Relaxed crystal structures

Li5Mn4O10 (P1), relaxed in r2SCAN+U:
{"group": "P1", "cell": {"a": 5.064, "b": 4.945, "c": 7.507, "alpha": 97.22, "beta": 71.27, "gamma": 109.88}, "sites": [["Mn", "1a", 0.9, 0.5, 0.2], ["Mn", "1a", 0.8075, 0.0068, 0.4022], ["Mn", "1a", 0.6, 0, 0.8059], ["Mn", "1a", 0.0044, -0.0056, -0.0075], ["Li", "1a", 0.2256, 0.0089, 0.5701], ["Li", "1a", 0.7189, 0.5081, 0.5959], ["Li", "1a", 0.4905, 0.5044, 0.0068], ["Li", "1a", 0.3085, 0.5004, 0.3996], ["Li", "1a", 0.1133, 0.4944, 0.7768], ["O", "1a", 0.2069, 0.7396, 0.9987], ["O", "1a", 0.7902, 0.2443, -0.009], ["O", "1a", 0.6901, 0.7498, 0.1956], ["O", "1a", 0.1148, 0.2482, 0.197], ["O", "1a", 0.3448, 0.2153, 0.8193], ["O", "1a", 0.8343, 0.7718, 0.8144], ["O", "1a", 0.0232, 0.7498, 0.3857], ["O", "1a", 0.6009, 0.2557, 0.3875], ["O", "1a", 0.4888, 0.7821, 0.5886], ["O", "1a", 0.9579, 0.2391, 0.5802]]}

Li5Mn4O10 (C2), relaxed in r2SCAN+U:
{"group": "C2", "cell": {"a": 5.044, "b": 14.13, "c": 5.085, "beta": 110.67}, "sites": [["Li", "2a", 0, 0, 0], ["Li", "2a", 0, 0.2007, 0], ["Li", "2a", 0, 0.5911, 0], ["Li", "2a", 0, 0.7969, 0], ["Li", "2b", 0, 0.0992, 0.5], ["Mn", "2b", 0, 0.2968, 0.5], ["Mn", "2b", 0, 0.5001, 0.5], ["Mn", "2b", 0, 0.6979, 0.5], ["Mn", "2b", 0, 0.9016, 0.5], ["O", "4c", 0.2137, 0.7957, 0.7278], ["O", "4c", 0.2171, 0.597, 0.7323], ["O", "4c", 0.2464, 0.703, 0.2853], ["O", "4c", 0.2474, 0.9011, 0.2904], ["O", "4c", 0.249, 0.9938, 0.7098]]}
